Relaxed surfaces of MoNiB (Pnma)

Miller indices refer to the conventional cell with roughly a = 5.7 Å, b = 3.2 Å, c = 6.6 Å. A slab's termination, or an adsorbate's site, needn't be the most stable one. Unless it was free, the lattice is the bulk crystal's, which may come from another functional.

A (210) slab (20 B, 20 Mo and 20 Ni atoms), relaxed in r2SCAN:
60
Lattice="6.6003 0 0 0 8.6486 0 0 0 24.4203" pbc="T T F"
B 5.766 2.211 7.424
B 4.134 6.535 7.424
Mo 4.504 4.31 7.672
Mo 5.396 8.634 7.672
Ni 3.704 1.874 7.839
Ni 6.197 6.199 7.839
Ni 0.385 3.832 7.982
Ni 2.916 8.157 7.982
B 2.433 3.433 8.338
B 0.868 7.757 8.338
Mo 1.118 1.398 8.363
Mo 2.182 5.722 8.363
B 4.133 0.416 9.434
B 5.768 4.741 9.434
Mo 5.465 2.39 9.693
Mo 4.435 6.714 9.693
Ni 3.641 4.25 10
Ni 6.259 8.574 10
Ni 2.934 1.959 10.149
Ni 0.366 6.283 10.149
Mo 1.124 3.825 10.465
Mo 2.176 8.15 10.465
B 0.86 1.49 10.671
B 2.44 5.814 10.671
B 4.154 2.857 11.594
B 5.746 7.181 11.594
Mo 4.414 0.499 11.803
Mo 5.486 4.823 11.803
Ni 6.225 2.375 12.13
Ni 3.675 6.699 12.13
Ni 0.375 0.063 12.291
Ni 2.925 4.387 12.291
Mo 2.186 1.939 12.617
Mo 1.114 6.263 12.617
B 0.854 3.905 12.827
B 2.446 8.23 12.827
B 5.74 0.948 13.749
B 4.16 5.272 13.749
Mo 4.424 2.936 13.956
Mo 5.477 7.261 13.956
Ni 3.666 0.479 14.271
Ni 6.235 4.803 14.271
Ni 0.341 2.512 14.421
Ni 2.959 6.836 14.421
Mo 1.135 0.048 14.727
Mo 2.165 4.372 14.727
B 2.467 2.021 14.986
B 0.833 6.345 14.986
Mo 5.482 1.039 16.057
B 5.733 3.329 16.082
Mo 4.418 5.364 16.057
B 4.168 7.653 16.082
Ni 3.685 2.929 16.438
Ni 6.216 7.254 16.438
Ni 2.896 0.563 16.581
Ni 0.404 4.888 16.581
Mo 1.204 2.452 16.749
Mo 2.096 6.776 16.749
B 0.834 0.227 16.996
B 2.466 4.551 16.996

A (112) slab (20 B, 20 Mo and 20 Ni atoms), relaxed in r2SCAN:
60
Lattice="6.5709 0 0 3.2082 8.6853 0 0 0 24.3648" pbc="T T F"
Ni 6.895 8.14 7.406
B 5.648 6.457 7.51
B 1.666 4.251 7.583
Mo 3.504 5.794 7.816
Mo 5.388 1.371 7.909
Ni 1.265 2.301 7.862
Ni 3.464 3.255 7.886
Mo 5.933 4.119 8.09
B 3.057 1.249 8.159
Mo 4.488 8.324 8.239
Ni 7.578 6.061 8.345
B 8.832 7.814 8.273
B 6.67 2.424 9.543
B 4.183 4.55 9.54
Ni 5.414 6.257 9.518
Mo 1.843 4.009 9.824
Mo 7.043 8.226 9.887
Ni 1.943 1.411 10.018
Ni 6.241 0.438 10.064
Mo 4.343 2.26 10.101
Mo 2.94 6.515 10.243
B 7.24 5.947 10.522
B 4.743 8.081 10.494
Ni 6.01 4.237 10.657
Ni 3.761 4.443 11.589
B 5.017 0.613 11.717
B 2.559 2.734 11.675
Mo 6.837 2.166 11.923
Mo 5.433 6.408 12.091
Ni 7.854 7.291 12.156
Ni 3.529 8.245 12.208
Mo 2.742 0.442 12.273
Mo 7.909 4.685 12.442
B 3.158 6.238 12.647
B 5.616 4.116 12.69
Ni 4.414 2.408 12.776
Ni 2.165 2.614 13.707
B 0.935 0.904 13.843
B 6.64 7.455 13.871
Mo 5.235 0.335 14.122
Mo 3.832 4.591 14.264
Ni 6.232 5.439 14.346
Ni 8.505 6.412 14.301
Mo 6.332 2.842 14.54
Mo 4.341 7.31 14.477
Ni 2.761 0.594 14.847
B 3.993 2.3 14.824
B 8.076 4.427 14.822
Ni 0.597 0.79 16.019
Mo 6.895 7.212 16.126
B 9.122 7.722 16.092
B 5.118 5.602 16.205
Mo 2.242 2.731 16.275
Mo 4.672 1.056 16.549
Ni 4.711 3.595 16.479
Ni 6.91 4.549 16.502
Mo 2.787 5.479 16.456
B 6.509 2.6 16.782
B 2.527 0.394 16.855
Ni 4.489 7.396 16.959

A (101) slab (12 B, 12 Mo and 12 Ni atoms), relaxed in r2SCAN:
36
Lattice="3.2466 0 0 0 8.7293 0 0 0 26.778" pbc="T T F"
Ni 0.812 1.521 7.37
B 2.435 6.468 7.664
Ni 0.812 5.292 7.791
Mo 2.435 3.252 8.281
Mo 0.812 7.844 8.347
B 2.435 0.811 8.393
B 0.812 4.159 9.677
Mo 2.435 5.845 9.748
Mo 0.812 1.791 9.884
Ni 2.435 8.472 10.325
B 0.812 7.242 10.712
Ni 2.435 3.518 10.897
B 2.435 1.494 11.646
Ni 0.812 5.187 11.637
Ni 0.812 0.263 12.066
Mo 2.435 6.978 12.524
Mo 0.812 2.824 12.805
B 2.435 4.578 12.795
Mo 2.435 0.915 13.973
B 0.812 7.89 13.983
Mo 0.812 5.49 14.254
Ni 2.435 3.476 14.712
B 0.812 2.245 15.132
Ni 2.435 7.281 15.141
Ni 0.812 0.22 15.881
B 2.435 5.226 16.066
Ni 0.812 3.996 16.453
Mo 2.435 1.947 16.894
Mo 0.812 6.623 17.03
B 2.435 8.309 17.101
B 0.812 2.928 18.385
Mo 2.435 4.624 18.431
Mo 0.812 0.487 18.497
Ni 2.435 7.176 18.987
B 0.812 6 19.114
Ni 2.435 2.218 19.408

A (001) slab (8 B, 8 Mo and 8 Ni atoms), relaxed in r2SCAN:
24
Lattice="3.2466 0 0 0 5.7128 0 0 0 27.0245" pbc="T T F"
Ni 0.812 0.766 7.429
B 0.812 4.326 7.925
Mo 2.435 2.762 8.095
Mo 2.435 5.511 8.998
B 0.812 1.571 9.359
Ni 0.812 3.677 9.908
Ni 2.435 2.03 10.567
B 2.435 4.184 11.071
Mo 0.812 0.172 11.327
Mo 0.812 3.015 12.416
B 2.435 1.293 12.638
Ni 2.435 4.882 13.135
Ni 0.812 0.831 13.889
B 0.812 4.42 14.387
Mo 2.435 2.698 14.608
Mo 2.435 5.541 15.698
B 0.812 1.529 15.953
Ni 0.812 3.683 16.458
Ni 2.435 2.036 17.116
B 2.435 4.142 17.665
Mo 0.812 0.201 18.026
Mo 0.812 2.95 18.93
B 2.435 1.387 19.099
Ni 2.435 4.947 19.595

A (102) slab (16 B, 16 Mo and 16 Ni atoms), relaxed in r2SCAN:
48
Lattice="3.2466 0 0 0 13.1951 0 0 0 25.8347" pbc="T T F"
Ni 0.812 0.134 7.31
Mo 2.435 2.106 7.724
Ni 2.435 7.709 7.985
Mo 2.435 5.047 8.247
B 2.435 13.005 8.499
B 0.812 3.509 8.637
B 0.812 6.678 8.598
B 2.435 9.766 8.743
Mo 0.812 11.383 9.039
Ni 0.812 8.781 9.345
Mo 0.812 1.285 9.571
Ni 2.435 3.221 10.046
Ni 0.812 5.04 10.205
Mo 2.435 6.995 10.445
Ni 2.435 12.663 10.674
Mo 2.435 9.989 10.998
B 2.435 1.555 11.404
B 2.435 4.835 11.518
B 0.812 8.36 11.508
B 0.812 11.628 11.459
Mo 0.812 3.2 12.066
Ni 0.812 0.525 12.152
Mo 0.812 6.183 12.583
Ni 2.435 8.159 12.828
Ni 0.812 9.983 13.006
Mo 2.435 11.958 13.252
Ni 2.435 4.421 13.683
Mo 2.435 1.747 13.768
B 0.812 0.112 14.317
B 2.435 9.782 14.327
B 0.812 3.391 14.431
B 2.435 6.514 14.375
Mo 0.812 8.152 14.836
Ni 0.812 5.479 15.161
Mo 0.812 11.147 15.39
Ni 2.435 13.101 15.629
Ni 0.812 1.726 15.788
Mo 2.435 3.662 16.264
Ni 2.435 9.361 16.489
Mo 2.435 6.759 16.796
B 0.812 8.376 17.092
B 2.435 1.438 17.197
B 2.435 11.464 17.236
B 0.812 5.137 17.336
Mo 0.812 13.095 17.588
Ni 0.812 10.433 17.849
Mo 0.812 2.841 18.111
Ni 2.435 4.812 18.525

A (013) slab (24 B, 24 Mo and 24 Ni atoms), relaxed in r2SCAN:
72
Lattice="5.7128 0 0 0 11.7656 0 0 0 24.571" pbc="T T F"
Mo 0.235 0.733 7.526
Mo 2.622 6.616 7.526
B 1.256 2.842 7.578
Ni 0.765 4.863 7.625
B 1.6 8.725 7.578
Ni 2.092 10.746 7.625
Ni 4.898 3.116 7.9
Ni 3.671 8.998 7.9
B 4.425 5.227 7.977
B 4.144 11.11 7.977
Mo 2.981 1.366 8.203
Mo 5.588 7.249 8.203
Mo 2.72 4.008 8.977
Mo 0.136 9.891 8.977
B 1.305 0.202 9.325
B 1.551 6.085 9.325
Ni 0.802 2.238 9.479
Ni 2.054 8.12 9.479
Ni 4.867 0.481 9.749
Ni 3.703 6.364 9.749
B 4.375 2.503 9.782
B 4.194 8.386 9.782
Mo 5.532 4.587 9.992
Mo 3.037 10.469 9.992
Mo 2.693 1.284 10.937
Mo 0.164 7.167 10.937
B 1.564 3.384 11.118
B 1.292 9.267 11.118
Ni 2.029 5.399 11.208
Ni 0.827 11.282 11.208
Ni 3.668 3.645 11.497
Ni 4.901 9.528 11.497
B 4.167 5.684 11.657
B 4.403 11.567 11.657
Mo 5.544 1.898 11.837
Mo 3.025 7.78 11.837
Mo 0.169 4.493 12.734
Mo 2.688 10.376 12.734
B 1.546 0.706 12.914
B 1.31 6.589 12.914
Ni 2.045 2.745 13.074
Ni 0.811 8.628 13.074
Ni 3.683 0.992 13.363
Ni 4.886 6.874 13.363
B 4.148 3.006 13.453
B 4.421 8.889 13.453
Mo 3.02 5.106 13.634
Mo 5.549 10.989 13.634
Mo 0.18 1.804 14.579
Mo 2.676 7.687 14.579
Ni 2.01 0.026 14.822
B 1.338 3.887 14.789
Ni 0.846 5.909 14.822
B 1.518 9.77 14.789
Ni 4.91 4.153 15.092
Ni 3.659 10.036 15.092
B 4.161 0.305 15.246
B 4.408 6.188 15.246
Mo 2.993 2.383 15.594
Mo 5.577 8.265 15.594
Mo 2.732 5.024 16.368
Mo 0.125 10.907 16.368
B 1.288 1.164 16.594
B 1.569 7.046 16.594
Ni 0.814 3.275 16.671
Ni 2.042 9.158 16.671
Ni 4.948 1.528 16.946
Ni 3.621 7.41 16.946
B 4.456 3.549 16.993
Mo 5.478 5.657 17.045
B 4.113 9.431 16.993
Mo 3.091 11.54 17.045
